Relaxed point defects in MgMo2O7 (P21/c)

Each is one defect in a periodic cell, named by the atoms that it adds and removes. Nearby atoms may have rearranged, and its site needn't be the most stable one. Unless it was free, the lattice is the bulk crystal's, which may come from another functional.

One interstitial Cu atom (CuMg8Mo16O56, net moment 1 μB), relaxed in r2SCAN with the lattice free:
81
Lattice="8.1301 5.7007 -0.0163 -8.1469 5.7248 -0.0424 1.7097 17.0647 13.5493" pbc="T T T"
O 0.698 7.815 0.835
O 0.772 2.104 0.903
O -2.058 5.068 0.927
O -2.152 10.777 1.012
Mg -0.656 3.568 1.242
O -2.216 7.854 1.192
Mg -0.736 9.291 1.164
O 0.769 10.69 1.245
O 0.826 4.991 1.272
O 5.991 7.851 1.257
O -4.699 6.363 1.457
O 3.421 6.481 1.48
Mo 1.547 6.504 1.704
Mo 1.555 12.17 1.681
Mo -2.869 6.374 1.789
Mo 5.247 6.414 1.862
O -0.663 9.208 3.19
O 7.542 9.267 3.233
O 3.712 9.441 3.31
O 1.29 12.392 3.342
O 1.246 6.749 3.359
O -4.601 9.615 3.402
O -2.579 12.035 3.514
O 5.611 11.963 3.46
Mo -0.313 9.257 4.882
Mo -0.327 15.023 4.9
Mo 3.389 9.257 4.97
Mo 3.362 15.017 5.051
O 1.525 9.233 5.239
O 4.103 13.476 5.337
O 1.483 15.011 5.316
O -4.045 13.494 5.445
O -0.951 10.726 5.523
Mg -2.477 12.127 5.549
Mg 5.605 12.117 5.501
O -1.04 16.463 5.539
O -1.139 13.661 5.626
O 7.002 13.635 5.669
O 4.185 10.596 5.843
O 4.301 16.31 5.85
O -2.426 12.167 7.64
O -2.588 17.92 7.574
O 2.971 14.834 7.675
Mg -3.933 16.407 7.903
O 2.826 17.777 7.913
O 2.58 11.991 7.96
O -5.469 14.936 7.966
O -2.475 15.012 8.037
Mg 4.333 16.359 7.955
O 5.869 15.003 8.114
O 0.188 13.67 8.213
O 0.202 19.04 8.221
Mo -1.651 13.545 8.505
Mo -1.669 19.159 8.469
Mo 2.045 13.645 8.611
Mo 2.018 19.124 8.617
Cu 1.467 22.29 8.873
O 4.275 16.42 9.995
O -3.932 16.49 9.953
O -1.97 18.909 10.123
O 0.531 16.133 10.154
O 6.237 18.995 10.159
O 0.351 21.67 10.158
O 2.31 19.139 10.318
O -5.83 19.331 10.288
Mo 4.579 22.082 11.624
Mo -3.558 22.076 11.653
Mo 0.168 16.307 11.807
Mo 0.132 21.974 11.884
O 6.416 22.049 11.957
O -1.738 22.06 12.05
O 3.875 20.628 12.237
O 0.908 23.477 12.208
O 0.89 17.795 12.314
Mg 2.423 19.176 12.347
O -4.251 20.626 12.282
Mg 2.396 24.919 12.273
O 3.809 23.418 12.45
O 3.807 17.694 12.503
O 0.949 26.384 12.605
O 0.998 20.639 12.674

One interstitial Co atom (CoMg8Mo16O56, net moment 1 μB), relaxed in r2SCAN with the lattice free:
81
Lattice="8.1192 5.7118 0.0347 -8.1249 5.72 0.0115 1.7371 -17.093 13.5077" pbc="T T T"
O 0.651 7.811 0.931
O 0.727 2.095 0.961
O -2.094 5.131 1.094
O 6.055 5.132 1.117
O -2.178 2.221 1.204
Mg 7.408 3.606 1.226
O -2.23 7.921 1.249
O 0.84 -0.73 1.319
Mg -0.701 3.621 1.299
O 3.401 0.753 1.55
O 0.804 4.976 1.459
O 3.434 6.474 1.517
Mo -2.864 0.771 1.848
Mo 1.543 0.764 1.833
Mo 1.556 6.511 1.757
Mo -2.882 6.466 1.904
O -0.655 -2.183 3.234
O -0.715 3.461 3.336
O 3.71 -1.731 3.36
O -6.76 1.11 3.382
O 3.63 3.85 3.415
O -2.536 0.726 3.547
O 1.227 0.946 3.495
O 5.627 0.7 3.578
Mo -0.292 -2.074 4.92
Mo -4.739 -2.079 5.046
Mo 3.412 -2 5.014
Mo -0.33 3.584 5.016
O 1.542 -2.003 5.25
O 1.5 3.547 5.307
O 4.119 -3.526 5.421
O -3.946 -3.557 5.469
O -1.017 -0.637 5.544
O 7.178 -0.64 5.597
Mg -2.518 0.773 5.566
Mg 5.695 0.785 5.606
O -1.014 -3.435 5.756
O -3.921 -0.717 5.856
O 4.266 -0.709 5.902
O -1.143 2.293 5.904
O -2.431 -4.891 7.678
O 5.596 -4.923 7.652
O 2.866 -7.921 7.757
O 2.848 -2.215 7.82
Mg 4.246 -6.436 7.943
Mg -3.878 -6.374 7.975
O -5.365 -4.996 7.962
O 2.738 -4.999 7.976
O -2.369 -7.735 8.07
O -2.315 -2.064 8.055
O 0.278 -9.289 8.266
Mo 6.493 -3.558 8.406
O 0.277 -3.556 8.459
Mo 2.091 -9.261 8.601
Mo -1.62 -3.567 8.555
Mo 2.122 -3.552 8.674
O 4.279 -6.489 9.974
O -3.87 -6.278 9.989
O -1.772 -9.526 10.144
O 0.427 -6.649 10.108
O 6.114 -9.476 10.189
O 8.698 -6.728 10.166
O 2.453 -9.167 10.296
O 2.692 -3.502 10.35
Co -3.417 -9.298 10.912
Mo 4.598 -12.013 11.681
Mo 4.637 -6.459 11.663
Mo 0.224 -12.155 11.768
Mo 0.172 -6.39 11.773
O -1.655 -12.217 11.965
O -1.675 -6.33 12.058
O 4.056 -13.666 12.205
O 0.866 -10.605 12.178
O 0.935 -4.877 12.206
O -4.199 -10.672 12.29
Mg 2.39 -9.237 12.327
Mg 2.384 -14.942 12.395
O 3.891 -7.812 12.426
O 3.745 -10.781 12.626
O 1.006 -7.723 12.649
O 1.09 -13.415 12.693

One interstitial N atom (Mg8Mo16NO56, net moment 1 μB), relaxed in r2SCAN with the lattice free:
81
Lattice="8.148 5.7363 0.0257 -8.1138 5.6876 0.006 1.6772 -17.0921 13.5953" pbc="T T T"
O 0.708 2.057 0.874
O 0.736 7.762 0.904
O -1.991 5.12 1.113
O 6.117 5.137 1.108
O -2.188 2.192 1.242
Mg -0.664 3.564 1.245
O 0.872 -0.779 1.314
O 0.877 4.924 1.311
O -2.154 7.911 1.253
Mg -0.633 9.291 1.26
O 3.459 0.742 1.476
O 3.462 6.435 1.489
Mo 1.586 0.745 1.718
Mo 1.593 6.439 1.747
Mo -2.861 0.728 1.863
Mo -2.832 6.451 1.878
O -0.599 -2.213 3.254
O -0.59 3.471 3.262
O 3.666 -1.787 3.425
O -6.827 0.922 3.384
O 1.32 0.981 3.379
O 3.709 3.899 3.439
O -2.559 0.667 3.563
O 5.579 0.713 3.574
Mo -0.292 -2.129 4.953
Mo -0.276 3.558 4.96
Mo -4.727 -2.069 5.073
Mo 3.405 -2.029 5.087
O 1.532 -2.092 5.337
O 1.55 3.574 5.335
O -3.965 -3.557 5.52
O 4.148 -3.536 5.497
O -1.017 -0.69 5.573
O 7.139 -0.673 5.56
Mg -2.489 0.737 5.603
Mg 5.674 0.764 5.604
O -1.064 -3.486 5.741
O -1.065 2.217 5.759
O -3.93 -0.725 5.934
O 4.246 -0.704 5.936
O -2.41 -4.958 7.691
O 5.636 -4.906 7.715
O 2.789 -7.866 7.903
O 2.92 -2.193 7.875
Mg -3.846 -6.421 8.025
O -5.303 -4.975 8.04
O 2.713 -4.97 8.05
O -2.34 -7.813 8.085
Mg 4.21 -6.381 8.054
O -2.442 -2.133 8.064
O 0.225 -9.344 8.313
O 0.24 -3.462 8.327
Mo -1.638 -3.588 8.537
Mo 6.496 -3.595 8.572
Mo 2.052 -9.251 8.674
Mo 2.074 -3.497 8.683
O 7.721 -6.557 9.983
N 9.036 -6.671 10.074
O -3.799 -6.377 10.059
O 4.353 -6.321 10.085
O -1.958 -9.52 10.207
O 0.38 -6.716 10.225
O -1.931 -3.813 10.196
O 2.356 -9.187 10.376
O 2.419 -3.483 10.378
Mo 4.576 -12.131 11.759
Mo 4.629 -6.405 11.793
Mo 0.158 -12.122 11.856
Mo 0.146 -6.45 11.886
O -1.726 -12.11 12.238
O 0.798 -10.58 12.245
O -1.72 -6.427 12.186
O 0.876 -4.926 12.265
O 3.869 -13.583 12.369
Mg -5.73 -9.316 12.374
Mg 2.424 -9.234 12.397
O 3.943 -7.877 12.389
O 3.744 -10.796 12.527
O -4.357 -10.819 12.559
O 0.936 -13.483 12.686
O 1.022 -7.749 12.742

One interstitial S atom (Mg8Mo16O56S), relaxed in r2SCAN with the lattice free:
81
Lattice="8.1281 5.7534 0.0579 -8.0833 5.6887 0.0183 1.6726 -17.0629 13.6856" pbc="T T T"
O 0.713 2.058 0.884
O 0.823 7.77 0.936
O 0.926 -0.773 1.244
O 0.99 4.881 1.237
O 6.088 5.173 1.238
O -2.246 2.214 1.27
Mg -0.685 3.55 1.255
Mg 7.488 3.667 1.311
O -1.978 5.143 1.253
O -2.06 7.938 1.401
O 3.467 0.817 1.456
O 3.381 6.428 1.452
Mo 1.598 0.75 1.721
Mo 1.506 6.407 1.825
Mo -2.943 0.749 1.874
Mo -2.815 6.496 1.982
O -0.441 -2.119 3.275
O -0.536 3.486 3.273
O 1.296 0.93 3.382
O 0.38 6.452 3.359
O 3.598 -1.629 3.527
O 3.759 3.82 3.535
O -2.767 0.741 3.595
O 5.445 0.76 3.68
S -6.247 0.899 4.088
Mo -0.291 -2.009 4.995
Mo -0.286 3.559 4.986
Mo -4.732 -2.066 5.132
Mo 3.34 -1.895 5.184
O 1.524 3.467 5.413
O 1.484 -1.797 5.534
O -1.163 -0.627 5.541
O 4.038 -3.434 5.591
O 7.129 -0.657 5.583
Mg -2.603 0.808 5.63
O -3.938 -3.502 5.677
O -1.017 -3.424 5.728
Mg 5.697 0.827 5.689
O -1.143 2.244 5.75
O -3.997 -0.68 5.995
O 4.239 -0.624 6.05
O -2.363 -4.914 7.744
O 5.601 -4.881 7.731
O 2.758 -7.82 7.998
O 2.885 -2.092 8.044
Mg -3.809 -6.374 8.097
Mg 4.176 -6.345 8.096
O -5.258 -4.93 8.192
O 2.731 -4.889 8.177
O -2.417 -2.074 8.152
O 5.781 -2.055 8.161
O 0.209 -9.32 8.266
O 0.235 -3.398 8.388
Mo 6.469 -3.581 8.592
Mo -1.629 -3.542 8.619
Mo 2.01 -9.208 8.747
Mo 2.055 -3.429 8.803
O -3.675 -6.376 10.116
O 4.322 -6.277 10.136
O -1.93 -9.562 10.197
O 0.479 -12.266 10.312
O -1.93 -3.774 10.276
O 0.417 -6.607 10.381
O 2.218 -9.108 10.46
O 2.326 -3.383 10.509
Mo 4.59 -12.074 11.815
Mo 4.596 -6.343 11.841
Mo 0.155 -12.078 11.97
Mo 0.168 -6.37 12.044
O -1.711 -12.099 12.216
O -1.692 -6.344 12.341
O 3.866 -13.516 12.435
O 3.88 -7.794 12.445
Mg 2.369 -14.918 12.459
O 3.733 -10.714 12.482
O 0.844 -10.569 12.468
Mg 2.376 -9.193 12.476
O 0.893 -4.856 12.462
O -4.331 -10.751 12.558
O 0.967 -13.412 12.835
O 1.008 -7.692 12.908

One interstitial Fe atom (FeMg8Mo16O56, net moment 2 μB), relaxed in r2SCAN with the lattice free:
81
Lattice="8.1841 5.753 0.0501 -8.1262 5.6698 -0.0182 1.6862 -17.088 13.611" pbc="T T T"
O 0.74 7.847 0.799
O 0.629 1.944 0.885
O -2.077 5.175 1.097
O 6.373 5.267 1.061
O -2.318 2.294 1.18
Mg -0.748 3.573 1.25
O 3.645 6.183 1.188
O -2.178 7.983 1.247
Mg -0.639 9.295 1.173
Mo 1.7 6.332 1.312
O 1.095 -0.918 1.505
O 3.432 0.886 1.542
O 0.831 4.851 1.463
Mo -2.849 0.739 1.746
Mo 1.586 0.759 1.81
Mo -2.853 6.528 1.89
Fe 1.573 -2.522 2.885
O -6.335 1.297 2.947
O -0.398 -2.289 3.174
O -0.686 3.408 3.268
O 1.262 1.07 3.441
O -2.703 0.688 3.473
O 3.73 3.732 3.459
O 5.588 0.765 3.601
O 2.984 -1.623 3.754
Mo -0.302 -2.113 4.981
Mo -0.325 3.512 4.955
Mo -4.788 -2.163 5.067
O 1.51 3.489 5.309
O -1.151 -0.666 5.391
O 3.952 -3.599 5.504
Mo 3.242 -2.019 5.528
Mg -2.634 0.742 5.502
O -4.021 -3.621 5.593
O 7.185 -0.658 5.562
O -1.094 -3.498 5.713
Mg 5.694 0.76 5.656
O 1.325 -1.969 5.849
O -1.181 2.225 5.783
O -4.013 -0.782 5.896
O 4.327 -0.683 6.077
O 5.608 -4.92 7.664
O -2.349 -4.956 7.76
O 2.804 -7.921 7.889
O 3.035 -2.216 7.864
Mg 4.217 -6.422 8.014
Mg -3.757 -6.426 8.094
O -5.28 -5.054 8.107
O 2.731 -4.991 8.125
O -2.372 -2.114 8.086
O 0.241 -9.41 8.198
O -2.323 -7.868 8.23
O 0.292 -3.46 8.388
Mo 6.552 -3.683 8.537
Mo -1.585 -3.574 8.585
Mo 2.044 -9.294 8.661
Mo 2.126 -3.489 8.71
O -1.83 -9.777 10.141
O 4.328 -6.348 10.054
O 0.327 -6.653 10.18
O -3.832 -6.37 10.16
O -1.895 -3.764 10.249
O 8.65 -6.629 10.269
O 2.285 -9.171 10.369
O 2.477 -3.383 10.399
Mo 0.15 -6.374 11.844
Mo 4.637 -6.445 11.751
Mo 0.149 -12.141 11.871
Mo 4.591 -12.135 11.87
O -1.723 -12.196 12.11
O -1.72 -6.388 12.188
O 0.883 -4.842 12.174
O 0.811 -10.597 12.286
O 3.959 -7.924 12.328
O 3.981 -13.637 12.45
Mg -5.73 -9.32 12.376
Mg 2.353 -9.222 12.37
O -4.381 -10.885 12.511
O 3.656 -10.851 12.702
O 1.043 -7.671 12.673
O 1.05 -13.415 12.752

One interstitial F atom (FMg8Mo16O56, net moment 1 μB), relaxed in r2SCAN with the lattice free:
81
Lattice="8.1228 5.7048 0.049 -8.1195 5.7003 0.0235 1.727 -17.0242 13.6132" pbc="T T T"
O 0.735 2.087 0.876
O 0.681 7.795 0.897
O -2.071 5.083 1.134
O -2.16 2.154 1.237
Mg -0.682 3.573 1.237
O 0.811 -0.753 1.264
Mg 7.415 3.581 1.281
O 0.831 4.961 1.324
O 6.026 5.061 1.272
O -2.192 7.876 1.279
O 3.413 0.704 1.475
O 3.403 6.458 1.498
Mo 1.546 0.744 1.729
Mo 1.538 6.479 1.757
Mo -2.903 0.741 1.903
Mo -2.883 6.423 1.908
O -0.581 -2.239 3.25
O -0.605 3.497 3.258
O -6.859 0.995 3.369
O 1.26 0.953 3.39
O 3.684 -1.864 3.483
O 3.701 3.862 3.484
O -2.655 0.746 3.613
O 5.523 0.673 3.588
Mo -0.309 -2.139 4.953
Mo -0.308 3.569 4.96
Mo -4.733 -2.077 5.09
Mo 3.383 -2.074 5.143
O 1.518 3.577 5.347
O 1.509 -2.113 5.369
O -4.005 -3.583 5.539
O -1.031 -0.686 5.539
O 4.101 -3.575 5.609
O 7.105 -0.683 5.56
Mg -2.503 0.738 5.639
Mg 5.622 0.724 5.629
O -1.113 -3.478 5.743
O -1.099 2.224 5.736
O -3.924 -0.749 5.965
O 4.212 -0.746 6.001
O -2.409 -4.987 7.703
O 5.7 -4.986 7.718
O 2.759 -7.882 7.882
O 2.812 -2.157 7.97
Mg -3.846 -6.43 8.074
Mg 4.221 -6.428 8.05
O -5.301 -4.976 8.139
O 2.824 -4.929 8.099
O -2.424 -2.158 8.142
O 5.684 -2.211 8.249
O 0.211 -9.374 8.313
O 0.244 -3.52 8.288
Mo -1.619 -3.634 8.553
Mo 2.03 -9.253 8.692
Mo 6.464 -3.697 8.681
Mo 2.057 -3.525 8.743
O 4.309 -6.382 10.077
O -3.732 -6.293 10.11
O -2.025 -9.784 10.248
O -1.855 -3.888 10.219
F -0.452 -7.481 10.343
O 8.566 -6.565 10.279
O 1.084 -5.829 10.277
O 2.314 -9.099 10.392
O 2.351 -3.404 10.45
Mo 4.657 -12.012 11.79
Mo 4.602 -6.365 11.778
Mo 0.172 -6.342 11.825
Mo 0.163 -12.063 11.892
O -1.701 -12.117 12.166
O 0.846 -10.534 12.337
O -1.642 -6.171 12.278
Mg 2.455 -14.861 12.391
O 4.004 -13.487 12.407
Mg 2.391 -9.191 12.41
O 3.886 -7.794 12.431
O -4.332 -10.712 12.48
O 3.765 -10.705 12.53
O 0.862 -4.878 12.454
O 1.044 -13.373 12.734
O 0.976 -7.615 12.729
